Relaxed surfaces of Sr3CoON2 (P4/mmm)

Miller indices refer to the conventional cell with roughly a = 3.8 Å, c = 8.8 Å. A slab's termination, or an adsorbate's site, needn't be the most stable one. Unless it was free, the lattice is the bulk crystal's, which may come from another functional.

A (110) slab (6 Co, 12 N, 6 O and 18 Sr atoms), relaxed in r2SCAN:
42
Lattice="10.3755 0 0 -4.8719 9.1605 0 0 0 20.7433" pbc="T T F"
Co 5.191 0.006 7.603
Co -2.433 4.586 7.603
N 3.668 0.917 7.737
Sr 8.282 1.258 7.732
Sr 4.846 3.322 7.732
N -0.912 3.67 7.736
N 6.42 5.498 7.736
Sr 0.658 5.839 7.731
Sr -2.778 7.903 7.731
N 1.839 8.25 7.737
Sr 1.376 2.29 7.795
Sr 4.128 6.87 7.795
O 0 0 7.885
O 2.752 4.58 7.885
Sr 3.565 0.972 10.372
N 8.084 1.373 10.372
O 1.374 2.288 10.372
Co 6.562 2.288 10.372
N 5.04 3.202 10.372
Sr -0.816 3.604 10.372
Sr 2.75 4.578 10.372
Sr 6.317 5.552 10.372
N 0.46 5.954 10.372
Co -1.062 6.868 10.372
O 4.126 6.868 10.372
N -2.583 7.782 10.372
Sr 1.936 8.184 10.372
Sr 5.502 9.158 10.372
Sr 1.373 2.285 12.948
O 2.749 4.576 12.858
Sr 4.125 6.865 12.948
O 5.501 9.156 12.858
N 3.661 0.906 13.007
Sr 8.278 1.253 13.012
Sr 4.843 3.317 13.012
N -0.919 3.658 13.007
N 6.413 5.486 13.007
Sr 0.655 5.833 13.012
Sr -2.781 7.897 13.012
N 1.832 8.238 13.007
Co 7.933 4.57 13.14
Co 0.309 9.15 13.141

A (110) slab with CO added as an adsorbate (1 C, 6 Co, 12 N, 7 O and 18 Sr atoms, net moment 2 μB), relaxed in r2SCAN with the first 28 atoms held:
44
Lattice="10.3755 0 0 -4.8719 9.1605 0 0 0 20.7433" pbc="T T F"
Co 5.191 0.006 6.353
Co -2.433 4.586 6.353
N 3.668 0.917 6.487
Sr 8.282 1.258 6.482
Sr 1.376 2.29 6.545
Sr 4.846 3.322 6.482
N -0.912 3.67 6.486
N 6.42 5.498 6.486
Sr 0.658 5.839 6.481
Sr 4.128 6.87 6.545
Sr -2.778 7.903 6.481
N 1.839 8.25 6.487
O 0 0 6.635
O 2.752 4.58 6.635
Sr 3.565 0.972 9.122
N 8.084 1.373 9.122
O 1.374 2.288 9.122
Co 6.562 2.288 9.122
N 5.04 3.202 9.122
Sr -0.816 3.604 9.122
Sr 2.75 4.578 9.122
Sr 6.317 5.552 9.122
N 0.46 5.954 9.122
Co -1.062 6.868 9.122
O 4.126 6.868 9.122
N -2.583 7.782 9.122
Sr 1.936 8.184 9.122
Sr 5.502 9.158 9.122
O 2.772 4.577 11.595
O -4.854 9.156 11.613
Sr 8.236 1.197 11.732
Sr 1.457 2.245 11.722
N 6.349 5.51 11.747
Sr 4.16 6.879 11.695
N 3.658 0.895 11.756
Sr 4.857 3.304 11.757
N -0.916 3.523 11.794
Co 7.759 4.554 11.833
Sr 0.791 5.954 11.829
Sr -2.751 7.859 11.774
N 1.857 8.271 11.754
Co 5.19 0.007 11.881
C -1.124 4.314 12.822
O -0.419 4.777 13.75

A (110) slab with CO added as an adsorbate (1 C, 6 Co, 12 N, 7 O and 18 Sr atoms, net moment 2 μB), relaxed in r2SCAN with the first 28 atoms held:
44
Lattice="10.3755 0 0 -4.8719 9.1605 0 0 0 20.7433" pbc="T T F"
Co 5.191 0.006 6.353
Co -2.433 4.586 6.353
N 3.668 0.917 6.487
Sr 8.282 1.258 6.482
Sr 1.376 2.29 6.545
Sr 4.846 3.322 6.482
N -0.912 3.67 6.486
N 6.42 5.498 6.486
Sr 0.658 5.839 6.481
Sr 4.128 6.87 6.545
Sr -2.778 7.903 6.481
N 1.839 8.25 6.487
O 0 0 6.635
O 2.752 4.58 6.635
Sr 3.565 0.972 9.122
N 8.084 1.373 9.122
O 1.374 2.288 9.122
Co 6.562 2.288 9.122
N 5.04 3.202 9.122
Sr -0.816 3.604 9.122
Sr 2.75 4.578 9.122
Sr 6.317 5.552 9.122
N 0.46 5.954 9.122
Co -1.062 6.868 9.122
O 4.126 6.868 9.122
N -2.583 7.782 9.122
Sr 1.936 8.184 9.122
Sr 5.502 9.158 9.122
O 2.732 4.575 11.614
O 5.476 9.152 11.593
Sr 1.289 2.318 11.729
Sr 4.878 3.376 11.745
Sr 4.092 6.855 11.697
N 1.9 8.213 11.744
N 3.661 1.049 11.779
Sr 8.259 1.253 11.769
N -0.915 3.661 11.754
N 6.395 5.455 11.751
Sr 0.627 5.871 11.775
Sr -2.909 7.781 11.834
Co 0.47 9.148 11.845
Co 7.927 4.547 11.876
C 3.855 0.273 12.825
O -1.747 9.009 13.756

A (110) slab (6 Co, 12 N, 6 O and 18 Sr atoms), relaxed in HSE06+D4 with the first 28 atoms held:
42
Lattice="10.3755 0 0 -4.8719 9.1605 0 0 0 20.7433" pbc="T T F"
Co 5.191 0.006 6.353
Co -2.433 4.586 6.353
N 3.668 0.917 6.487
Sr 8.282 1.258 6.482
Sr 1.376 2.29 6.545
Sr 4.846 3.322 6.482
N -0.912 3.67 6.486
N 6.42 5.498 6.486
Sr 0.658 5.839 6.481
Sr 4.128 6.87 6.545
Sr -2.778 7.903 6.481
N 1.839 8.25 6.487
O 0 0 6.635
O 2.752 4.58 6.635
Sr 3.565 0.972 9.122
N 8.084 1.373 9.122
O 1.374 2.288 9.122
Co 6.562 2.288 9.122
N 5.04 3.202 9.122
Sr -0.816 3.604 9.122
Sr 2.75 4.578 9.122
Sr 6.317 5.552 9.122
N 0.46 5.954 9.122
Co -1.062 6.868 9.122
O 4.126 6.868 9.122
N -2.583 7.782 9.122
Sr 1.936 8.184 9.122
Sr 5.502 9.158 9.122
Sr 1.375 2.288 11.649
O 2.75 4.577 11.597
Sr 4.127 6.868 11.649
O 5.502 9.157 11.597
N 3.694 0.895 11.699
Sr 8.266 1.266 11.724
Sr 4.859 3.31 11.725
N -0.944 3.678 11.698
N 6.446 5.476 11.699
Sr 0.642 5.846 11.724
Sr -2.765 7.89 11.725
N 1.807 8.258 11.698
Co -2.436 4.579 11.87
Co 0.316 9.159 11.87

A (110) slab with CO added as an adsorbate (1 C, 6 Co, 12 N, 7 O and 18 Sr atoms, net moment 2 μB), relaxed in HSE06+D4 with the first 28 atoms held:
44
Lattice="10.3755 0 0 -4.8719 9.1605 0 0 0 20.7433" pbc="T T F"
Co 5.191 0.006 6.353
Co -2.433 4.586 6.353
N 3.668 0.917 6.487
Sr 8.282 1.258 6.482
Sr 1.376 2.29 6.545
Sr 4.846 3.322 6.482
N -0.912 3.67 6.486
N 6.42 5.498 6.486
Sr 0.658 5.839 6.481
Sr 4.128 6.87 6.545
Sr -2.778 7.903 6.481
N 1.839 8.25 6.487
O 0 0 6.635
O 2.752 4.58 6.635
Sr 3.565 0.972 9.122
N 8.084 1.373 9.122
O 1.374 2.288 9.122
Co 6.562 2.288 9.122
N 5.04 3.202 9.122
Sr -0.816 3.604 9.122
Sr 2.75 4.578 9.122
Sr 6.317 5.552 9.122
N 0.46 5.954 9.122
Co -1.062 6.868 9.122
O 4.126 6.868 9.122
N -2.583 7.782 9.122
Sr 1.936 8.184 9.122
Sr 5.502 9.158 9.122
O 0.011 0 11.594
O 2.77 4.581 11.569
N 3.648 0.914 11.727
Sr 8.256 1.166 11.716
Sr 1.465 2.252 11.71
Sr 4.848 3.342 11.74
N -0.959 3.5 11.749
N 6.333 5.528 11.699
Sr 4.173 6.871 11.67
Sr -2.778 7.864 11.748
N 1.844 8.281 11.723
Co 7.778 4.588 11.843
Sr 0.815 5.96 11.807
Co 5.18 0.024 11.865
C -1.078 4.281 12.787
O -0.303 4.671 13.688

A (110) slab (12 Co, 24 N, 12 O and 36 Sr atoms), relaxed in RPBE:
84
Lattice="10.4861 0 0 -0.7876 18.5949 0 0 0 20.8353" pbc="T T F"
Co 3.751 2.454 7.56
Co 0.932 7.103 7.562
Co 8.6 11.752 7.56
Co 5.781 16.4 7.562
N 2.278 1.565 7.719
N 5.221 3.349 7.718
N 9.945 6.213 7.72
N 2.402 7.998 7.719
N 7.127 10.862 7.719
N -0.416 12.647 7.718
N 4.308 15.511 7.72
N 7.251 17.295 7.719
Sr 10.397 0.139 7.831
Sr 6.819 1.143 7.754
O 8.995 2.451 7.848
Sr 0.676 3.776 7.755
Sr 7.578 4.789 7.831
Sr 4 5.791 7.755
O 6.176 7.1 7.848
Sr 8.344 8.425 7.755
Sr 4.76 9.437 7.831
Sr 1.182 10.44 7.754
O 3.358 11.749 7.848
Sr 5.525 13.073 7.755
Sr 1.941 14.086 7.831
Sr 8.849 15.089 7.755
O 0.54 16.398 7.848
Sr 2.707 17.722 7.755
Co 5.153 0.14 10.392
O 10.396 0.14 10.392
N 6.694 1.075 10.392
Sr 2.189 1.522 10.392
Sr 8.986 2.465 10.392
Sr 5.298 3.407 10.391
N 0.793 3.854 10.392
Co 2.334 4.789 10.392
O 7.577 4.789 10.392
N 3.876 5.723 10.392
Sr 9.856 6.171 10.393
Sr 6.168 7.113 10.393
Sr 2.48 8.056 10.392
N 8.46 8.503 10.393
O 4.759 9.438 10.392
Co 10.002 9.438 10.392
N 1.057 10.372 10.392
Sr 7.038 10.819 10.392
Sr 3.35 11.762 10.392
Sr -0.339 12.704 10.391
N 5.642 13.152 10.392
O 1.94 14.086 10.392
Co 7.183 14.086 10.392
N 8.725 15.021 10.392
Sr 4.22 15.468 10.393
Sr 0.531 16.411 10.393
Sr 7.329 17.354 10.392
N 2.823 17.801 10.393
O 8.978 2.477 12.936
O 6.159 7.127 12.937
O 3.341 11.775 12.936
O 0.522 16.424 12.937
Sr 10.395 0.141 12.953
Sr 6.811 1.153 13.029
Sr 0.668 3.787 13.029
Sr 7.576 4.789 12.953
Sr 3.992 5.802 13.03
Sr 8.336 8.435 13.03
Sr 4.758 9.439 12.953
Sr 1.174 10.451 13.029
Sr 5.517 13.084 13.029
Sr 1.94 14.087 12.953
Sr 8.842 15.1 13.03
Sr 2.699 17.733 13.03
N 2.266 1.58 13.065
N 5.209 3.365 13.064
N 9.934 6.229 13.066
N 2.391 8.013 13.065
N 7.115 10.878 13.065
N -0.427 12.662 13.064
N 4.297 15.526 13.066
N 7.24 17.311 13.065
Co 3.736 2.475 13.222
Co 0.917 7.124 13.224
Co 8.585 11.773 13.222
Co 5.767 16.421 13.224

A (110) slab with N added as an adsorbate (12 Co, 25 N, 12 O and 36 Sr atoms, net moment 4.7 μB), relaxed in RPBE with the first 56 atoms held:
85
Lattice="10.4861 0 0 -0.7876 18.5949 0 0 0 20.8353" pbc="T T F"
Co 3.751 2.454 6.31
Co 0.932 7.103 6.312
Co 8.6 11.752 6.31
Co 5.781 16.4 6.312
Sr 6.819 1.143 6.504
N 2.278 1.565 6.469
N 5.221 3.349 6.468
Sr 0.676 3.776 6.505
Sr 4 5.791 6.505
N 9.945 6.213 6.47
N 2.402 7.998 6.469
Sr 8.344 8.425 6.505
Sr 1.182 10.44 6.504
N 7.127 10.862 6.469
N -0.416 12.647 6.468
Sr 5.525 13.073 6.505
Sr 8.849 15.089 6.505
N 4.308 15.511 6.47
N 7.251 17.295 6.469
Sr 2.707 17.722 6.505
Sr 10.397 0.139 6.581
O 8.995 2.451 6.598
Sr 7.578 4.789 6.581
O 6.176 7.1 6.598
Sr 4.76 9.437 6.581
O 3.358 11.749 6.598
Sr 1.941 14.086 6.581
O 0.54 16.398 6.598
Co 5.153 0.14 9.142
O 10.396 0.14 9.142
N 6.694 1.075 9.142
Sr 2.189 1.522 9.142
Sr 8.986 2.465 9.142
Sr 5.298 3.407 9.141
N 0.793 3.854 9.142
Co 2.334 4.789 9.142
O 7.577 4.789 9.142
N 3.876 5.723 9.142
Sr 9.856 6.171 9.143
Sr 6.168 7.113 9.143
Sr 2.48 8.056 9.142
N 8.46 8.503 9.143
O 4.759 9.438 9.142
Co 10.002 9.438 9.142
N 1.057 10.372 9.142
Sr 7.038 10.819 9.142
Sr 3.35 11.762 9.142
Sr -0.339 12.704 9.141
N 5.642 13.152 9.142
O 1.94 14.086 9.142
Co 7.183 14.086 9.142
N 8.725 15.021 9.142
Sr 4.22 15.468 9.143
Sr 0.531 16.411 9.143
Sr 7.329 17.354 9.142
N 2.823 17.801 9.143
Sr 10.404 0.089 11.735
O 8.938 2.513 11.677
Sr 7.706 4.873 11.741
O 6.154 7.128 11.681
Sr 4.701 9.504 11.721
O 3.356 11.769 11.679
Sr 1.977 14.122 11.723
O 0.524 16.384 11.676
Sr 6.93 1.039 11.777
N 2.146 1.491 11.833
Sr 0.624 3.783 11.776
Sr 3.922 6.05 11.815
N 9.856 6.207 11.815
N 2.439 8.114 11.819
Sr 8.321 8.422 11.786
Sr 1.201 10.448 11.788
N 7.121 10.905 11.844
N -0.455 12.648 11.842
Sr 5.476 13.128 11.783
Sr 8.836 15.141 11.782
N 4.231 15.473 11.813
N 7.311 17.335 11.812
Sr 2.683 17.68 11.782
Co 0.881 7.188 11.896
Co 5.748 16.433 11.902
Co 8.573 11.784 11.98
Co 3.589 2.389 12.112
N 5.321 3.264 12.062
N 4.557 3.683 12.961

A (110) slab with N added as an adsorbate (12 Co, 25 N, 12 O and 36 Sr atoms, net moment 0.8 μB), relaxed in RPBE with the first 56 atoms held:
85
Lattice="10.4861 0 0 -0.7876 18.5949 0 0 0 20.8353" pbc="T T F"
Co 3.751 2.454 6.31
Co 0.932 7.103 6.312
Co 8.6 11.752 6.31
Co 5.781 16.4 6.312
Sr 6.819 1.143 6.504
N 2.278 1.565 6.469
N 5.221 3.349 6.468
Sr 0.676 3.776 6.505
Sr 4 5.791 6.505
N 9.945 6.213 6.47
N 2.402 7.998 6.469
Sr 8.344 8.425 6.505
Sr 1.182 10.44 6.504
N 7.127 10.862 6.469
N -0.416 12.647 6.468
Sr 5.525 13.073 6.505
Sr 8.849 15.089 6.505
N 4.308 15.511 6.47
N 7.251 17.295 6.469
Sr 2.707 17.722 6.505
Sr 10.397 0.139 6.581
O 8.995 2.451 6.598
Sr 7.578 4.789 6.581
O 6.176 7.1 6.598
Sr 4.76 9.437 6.581
O 3.358 11.749 6.598
Sr 1.941 14.086 6.581
O 0.54 16.398 6.598
Co 5.153 0.14 9.142
O 10.396 0.14 9.142
N 6.694 1.075 9.142
Sr 2.189 1.522 9.142
Sr 8.986 2.465 9.142
Sr 5.298 3.407 9.141
N 0.793 3.854 9.142
Co 2.334 4.789 9.142
O 7.577 4.789 9.142
N 3.876 5.723 9.142
Sr 9.856 6.171 9.143
Sr 6.168 7.113 9.143
Sr 2.48 8.056 9.142
N 8.46 8.503 9.143
O 4.759 9.438 9.142
Co 10.002 9.438 9.142
N 1.057 10.372 9.142
Sr 7.038 10.819 9.142
Sr 3.35 11.762 9.142
Sr -0.339 12.704 9.141
N 5.642 13.152 9.142
O 1.94 14.086 9.142
Co 7.183 14.086 9.142
N 8.725 15.021 9.142
Sr 4.22 15.468 9.143
Sr 0.531 16.411 9.143
Sr 7.329 17.354 9.142
N 2.823 17.801 9.143
Sr 0.148 0.255 11.71
O 8.992 2.592 11.672
Sr 7.595 4.804 11.705
O 6.167 7.122 11.684
Sr 4.738 9.432 11.705
O 3.336 11.632 11.678
Sr 1.844 14.061 11.725
O 0.521 16.412 11.668
Sr 6.849 1.23 11.803
N 2.353 1.636 11.789
N 5.294 3.394 11.81
Sr 0.686 3.841 11.775
Sr 4.023 5.798 11.784
N 9.94 6.257 11.812
N 2.398 7.992 11.813
Sr 8.319 8.435 11.783
Sr 1.164 10.423 11.779
N 7.092 10.845 11.815
N -0.494 12.653 11.805
Sr 5.439 13.027 11.796
Sr 8.843 15.095 11.796
N 3.97 15.275 11.792
Sr 2.714 17.675 11.783
Co 3.818 2.512 12.018
Co 0.924 7.128 11.988
Co 8.543 11.749 12.002
Co 5.388 16.151 12.126
N 7.804 17.692 12.147
N 6.771 17.033 12.263

A (110) slab with H added as an adsorbate (12 Co, 1 H, 24 N, 12 O and 36 Sr atoms, net moment 1.5 μB), relaxed in RPBE with the first 56 atoms held:
85
Lattice="10.4861 0 0 -0.7876 18.5949 0 0 0 20.8353" pbc="T T F"
Co 3.751 2.454 6.31
Co 0.932 7.103 6.312
Co 8.6 11.752 6.31
Co 5.781 16.4 6.312
Sr 6.819 1.143 6.504
N 2.278 1.565 6.469
N 5.221 3.349 6.468
Sr 0.676 3.776 6.505
Sr 4 5.791 6.505
N 9.945 6.213 6.47
N 2.402 7.998 6.469
Sr 8.344 8.425 6.505
Sr 1.182 10.44 6.504
N 7.127 10.862 6.469
N -0.416 12.647 6.468
Sr 5.525 13.073 6.505
Sr 8.849 15.089 6.505
N 4.308 15.511 6.47
N 7.251 17.295 6.469
Sr 2.707 17.722 6.505
Sr 10.397 0.139 6.581
O 8.995 2.451 6.598
Sr 7.578 4.789 6.581
O 6.176 7.1 6.598
Sr 4.76 9.437 6.581
O 3.358 11.749 6.598
Sr 1.941 14.086 6.581
O 0.54 16.398 6.598
Co 5.153 0.14 9.142
O 10.396 0.14 9.142
N 6.694 1.075 9.142
Sr 2.189 1.522 9.142
Sr 8.986 2.465 9.142
Sr 5.298 3.407 9.141
N 0.793 3.854 9.142
Co 2.334 4.789 9.142
O 7.577 4.789 9.142
N 3.876 5.723 9.142
Sr 9.856 6.171 9.143
Sr 6.168 7.113 9.143
Sr 2.48 8.056 9.142
N 8.46 8.503 9.143
O 4.759 9.438 9.142
Co 10.002 9.438 9.142
N 1.057 10.372 9.142
Sr 7.038 10.819 9.142
Sr 3.35 11.762 9.142
Sr -0.339 12.704 9.141
N 5.642 13.152 9.142
O 1.94 14.086 9.142
Co 7.183 14.086 9.142
N 8.725 15.021 9.142
Sr 4.22 15.468 9.143
Sr 0.531 16.411 9.143
Sr 7.329 17.354 9.142
N 2.823 17.801 9.143
Sr 10.423 0.144 11.716
O 8.96 2.484 11.677
Sr 7.627 4.816 11.688
O 6.158 7.147 11.68
Sr 4.755 9.459 11.703
O 3.351 11.764 11.685
Sr 1.933 14.094 11.702
O 0.531 16.378 11.683
Sr 6.851 1.122 11.756
N 2.16 1.509 11.81
Sr 0.666 3.762 11.778
Sr 3.982 5.863 11.761
N 9.933 6.241 11.811
N 2.395 8.03 11.811
Sr 8.337 8.448 11.779
Sr 1.178 10.451 11.78
N 7.115 10.887 11.815
N -0.427 12.659 11.815
Sr 5.515 13.087 11.779
Sr 8.842 15.096 11.778
N 4.294 15.517 11.817
N 7.233 17.295 11.817
Sr 2.673 17.73 11.777
Co 3.644 2.442 11.95
N 5.296 3.425 11.991
Co 0.919 7.134 11.979
Co 8.585 11.776 11.979
Co 5.757 16.416 11.984
H 5.404 3.476 13.028

A (110) slab with C added as an adsorbate (1 C, 12 Co, 24 N, 12 O and 36 Sr atoms, net moment 2.4 μB), relaxed in RPBE with the first 56 atoms held:
85
Lattice="10.4861 0 0 -0.7876 18.5949 0 0 0 20.8353" pbc="T T F"
Co 3.751 2.454 6.31
Co 0.932 7.103 6.312
Co 8.6 11.752 6.31
Co 5.781 16.4 6.312
Sr 6.819 1.143 6.504
N 2.278 1.565 6.469
N 5.221 3.349 6.468
Sr 0.676 3.776 6.505
Sr 4 5.791 6.505
N 9.945 6.213 6.47
N 2.402 7.998 6.469
Sr 8.344 8.425 6.505
Sr 1.182 10.44 6.504
N 7.127 10.862 6.469
N -0.416 12.647 6.468
Sr 5.525 13.073 6.505
Sr 8.849 15.089 6.505
N 4.308 15.511 6.47
N 7.251 17.295 6.469
Sr 2.707 17.722 6.505
Sr 10.397 0.139 6.581
O 8.995 2.451 6.598
Sr 7.578 4.789 6.581
O 6.176 7.1 6.598
Sr 4.76 9.437 6.581
O 3.358 11.749 6.598
Sr 1.941 14.086 6.581
O 0.54 16.398 6.598
Co 5.153 0.14 9.142
O 10.396 0.14 9.142
N 6.694 1.075 9.142
Sr 2.189 1.522 9.142
Sr 8.986 2.465 9.142
Sr 5.298 3.407 9.141
N 0.793 3.854 9.142
Co 2.334 4.789 9.142
O 7.577 4.789 9.142
N 3.876 5.723 9.142
Sr 9.856 6.171 9.143
Sr 6.168 7.113 9.143
Sr 2.48 8.056 9.142
N 8.46 8.503 9.143
O 4.759 9.438 9.142
Co 10.002 9.438 9.142
N 1.057 10.372 9.142
Sr 7.038 10.819 9.142
Sr 3.35 11.762 9.142
Sr -0.339 12.704 9.141
N 5.642 13.152 9.142
O 1.94 14.086 9.142
Co 7.183 14.086 9.142
N 8.725 15.021 9.142
Sr 4.22 15.468 9.143
Sr 0.531 16.411 9.143
Sr 7.329 17.354 9.142
N 2.823 17.801 9.143
Sr 10.434 0.091 11.716
O 9 2.407 11.672
O 6.16 7.147 11.679
Sr 4.711 9.449 11.722
O 3.333 11.833 11.68
Sr 1.93 14.096 11.706
O 0.523 16.383 11.681
Sr 6.826 1.169 11.781
N 2.24 1.47 11.817
N 5.293 3.399 11.816
Sr 0.732 3.519 11.84
Sr 7.454 4.734 11.764
Sr 3.994 5.823 11.786
N 2.514 8.142 11.802
Sr 8.239 8.557 11.76
Sr 1.193 10.497 11.781
N 7.101 10.935 11.818
N -0.431 12.695 11.818
Sr 5.505 13.087 11.783
Sr 8.845 15.086 11.781
N 4.305 15.52 11.831
N 7.237 17.267 11.832
Sr 2.67 17.741 11.785
Co 3.758 2.457 11.9
N 9.716 6.4 12.023
Co 0.994 7.31 11.973
Co 8.582 11.812 11.977
Co 5.761 16.411 11.967
C 0.008 5.896 12.875

A (110) slab with C added as an adsorbate (1 C, 12 Co, 24 N, 12 O and 36 Sr atoms, net moment 0.4 μB), relaxed in RPBE with the first 56 atoms held:
85
Lattice="10.4861 0 0 -0.7876 18.5949 0 0 0 20.8353" pbc="T T F"
Co 3.751 2.454 6.31
Co 0.932 7.103 6.312
Co 8.6 11.752 6.31
Co 5.781 16.4 6.312
Sr 6.819 1.143 6.504
N 2.278 1.565 6.469
N 5.221 3.349 6.468
Sr 0.676 3.776 6.505
Sr 4 5.791 6.505
N 9.945 6.213 6.47
N 2.402 7.998 6.469
Sr 8.344 8.425 6.505
Sr 1.182 10.44 6.504
N 7.127 10.862 6.469
N -0.416 12.647 6.468
Sr 5.525 13.073 6.505
Sr 8.849 15.089 6.505
N 4.308 15.511 6.47
N 7.251 17.295 6.469
Sr 2.707 17.722 6.505
Sr 10.397 0.139 6.581
O 8.995 2.451 6.598
Sr 7.578 4.789 6.581
O 6.176 7.1 6.598
Sr 4.76 9.437 6.581
O 3.358 11.749 6.598
Sr 1.941 14.086 6.581
O 0.54 16.398 6.598
Co 5.153 0.14 9.142
O 10.396 0.14 9.142
N 6.694 1.075 9.142
Sr 2.189 1.522 9.142
Sr 8.986 2.465 9.142
Sr 5.298 3.407 9.141
N 0.793 3.854 9.142
Co 2.334 4.789 9.142
O 7.577 4.789 9.142
N 3.876 5.723 9.142
Sr 9.856 6.171 9.143
Sr 6.168 7.113 9.143
Sr 2.48 8.056 9.142
N 8.46 8.503 9.143
O 4.759 9.438 9.142
Co 10.002 9.438 9.142
N 1.057 10.372 9.142
Sr 7.038 10.819 9.142
Sr 3.35 11.762 9.142
Sr -0.339 12.704 9.141
N 5.642 13.152 9.142
O 1.94 14.086 9.142
Co 7.183 14.086 9.142
N 8.725 15.021 9.142
Sr 4.22 15.468 9.143
Sr 0.531 16.411 9.143
Sr 7.329 17.354 9.142
N 2.823 17.801 9.143
Sr 10.47 0.171 11.731
O 8.993 2.607 11.677
Sr 7.599 4.805 11.705
O 6.164 7.114 11.684
Sr 4.74 9.424 11.704
O 3.351 11.652 11.679
Sr 1.732 13.997 11.698
O 0.569 16.389 11.673
Sr 6.889 1.212 11.788
N 2.337 1.593 11.807
N 5.234 3.394 11.818
Sr 0.678 3.817 11.779
Sr 4.008 5.806 11.782
N 9.933 6.246 11.811
N 2.394 7.985 11.809
Sr 8.316 8.433 11.784
Sr 1.166 10.398 11.778
N 7.057 10.842 11.81
N -0.49 12.602 11.791
Sr 5.499 12.991 11.81
Sr 8.843 15.146 11.784
N 7.587 17.547 11.775
Sr 2.695 17.746 11.8
Co 3.775 2.509 11.989
Co 0.919 7.118 11.987
Co 8.532 11.722 11.998
N 3.844 15.19 11.95
C 4.812 15.816 12.411
Co 6.267 16.753 12.556

A (110) slab with H added as an adsorbate (6 Co, 1 H, 12 N, 6 O and 18 Sr atoms, net moment 1 μB), relaxed in r2SCAN with the first 28 atoms held:
43
Lattice="10.3755 0 0 -4.8719 9.1605 0 0 0 20.7433" pbc="T T F"
Co 5.191 0.006 6.353
Co -2.433 4.586 6.353
N 3.668 0.917 6.487
Sr 8.282 1.258 6.482
Sr 1.376 2.29 6.545
Sr 4.846 3.322 6.482
N -0.912 3.67 6.486
N 6.42 5.498 6.486
Sr 0.658 5.839 6.481
Sr 4.128 6.87 6.545
Sr -2.778 7.903 6.481
N 1.839 8.25 6.487
O 0 0 6.635
O 2.752 4.58 6.635
Sr 3.565 0.972 9.122
N 8.084 1.373 9.122
O 1.374 2.288 9.122
Co 6.562 2.288 9.122
N 5.04 3.202 9.122
Sr -0.816 3.604 9.122
Sr 2.75 4.578 9.122
Sr 6.317 5.552 9.122
N 0.46 5.954 9.122
Co -1.062 6.868 9.122
O 4.126 6.868 9.122
N -2.583 7.782 9.122
Sr 1.936 8.184 9.122
Sr 5.502 9.158 9.122
O 10.368 0.003 11.608
O 2.733 4.565 11.607
Sr 8.237 1.212 11.726
Sr 1.438 2.244 11.665
Sr 4.872 3.32 11.745
N 6.365 5.506 11.744
Sr 0.674 5.875 11.733
Sr 4.135 6.853 11.7
N 3.655 0.893 11.757
Co 7.856 4.588 11.848
Sr -2.786 7.869 11.757
N 1.826 8.23 11.757
N -0.874 3.626 11.863
Co 0.298 9.138 11.902
H -0.739 3.593 12.894

A (110) slab with H added as an adsorbate (6 Co, 1 H, 12 N, 6 O and 18 Sr atoms, net moment 1 μB), relaxed in r2SCAN with the first 28 atoms held:
43
Lattice="10.3755 0 0 -4.8719 9.1605 0 0 0 20.7433" pbc="T T F"
Co 5.191 0.006 6.353
Co -2.433 4.586 6.353
N 3.668 0.917 6.487
Sr 8.282 1.258 6.482
Sr 1.376 2.29 6.545
Sr 4.846 3.322 6.482
N -0.912 3.67 6.486
N 6.42 5.498 6.486
Sr 0.658 5.839 6.481
Sr 4.128 6.87 6.545
Sr -2.778 7.903 6.481
N 1.839 8.25 6.487
O 0 0 6.635
O 2.752 4.58 6.635
Sr 3.565 0.972 9.122
N 8.084 1.373 9.122
O 1.374 2.288 9.122
Co 6.562 2.288 9.122
N 5.04 3.202 9.122
Sr -0.816 3.604 9.122
Sr 2.75 4.578 9.122
Sr 6.317 5.552 9.122
N 0.46 5.954 9.122
Co -1.062 6.868 9.122
O 4.126 6.868 9.122
N -2.583 7.782 9.122
Sr 1.936 8.184 9.122
Sr 5.502 9.158 9.122
O 0.003 0.006 11.611
O 2.757 4.586 11.611
Sr 1.387 2.284 11.691
N -0.935 3.734 11.723
N 6.49 5.507 11.722
Sr 4.117 6.877 11.691
N 3.661 0.907 11.753
Sr 8.254 1.27 11.766
Sr 4.869 3.302 11.766
Sr 0.649 5.838 11.771
Sr -2.774 7.895 11.771
N 1.834 8.238 11.754
Co 0.302 9.138 11.881
Co 7.843 4.417 11.997
H 7.287 3.487 13.035

A (110) slab with H added as an adsorbate (6 Co, 1 H, 12 N, 6 O and 18 Sr atoms, net moment 1 μB), relaxed in r2SCAN with the first 28 atoms held:
43
Lattice="10.3755 0 0 -4.8719 9.1605 0 0 0 20.7433" pbc="T T F"
Co 5.191 0.006 6.353
Co -2.433 4.586 6.353
N 3.668 0.917 6.487
Sr 8.282 1.258 6.482
Sr 1.376 2.29 6.545
Sr 4.846 3.322 6.482
N -0.912 3.67 6.486
N 6.42 5.498 6.486
Sr 0.658 5.839 6.481
Sr 4.128 6.87 6.545
Sr -2.778 7.903 6.481
N 1.839 8.25 6.487
O 0 0 6.635
O 2.752 4.58 6.635
Sr 3.565 0.972 9.122
N 8.084 1.373 9.122
O 1.374 2.288 9.122
Co 6.562 2.288 9.122
N 5.04 3.202 9.122
Sr -0.816 3.604 9.122
Sr 2.75 4.578 9.122
Sr 6.317 5.552 9.122
N 0.46 5.954 9.122
Co -1.062 6.868 9.122
O 4.126 6.868 9.122
N -2.583 7.782 9.122
Sr 1.936 8.184 9.122
Sr 5.502 9.158 9.122
O 2.744 4.565 11.612
O 5.494 9.147 11.612
N 3.683 0.836 11.721
Sr 1.361 2.287 11.691
Sr 4.132 6.857 11.691
N 1.761 8.224 11.721
Sr 8.25 1.264 11.772
Sr 4.866 3.297 11.772
N -0.916 3.66 11.754
N 6.414 5.49 11.754
Sr 0.648 5.837 11.774
Sr -2.774 7.894 11.774
Co -2.435 4.582 11.882
Co 5.274 0.144 12.015
H 5.824 1.058 13.066
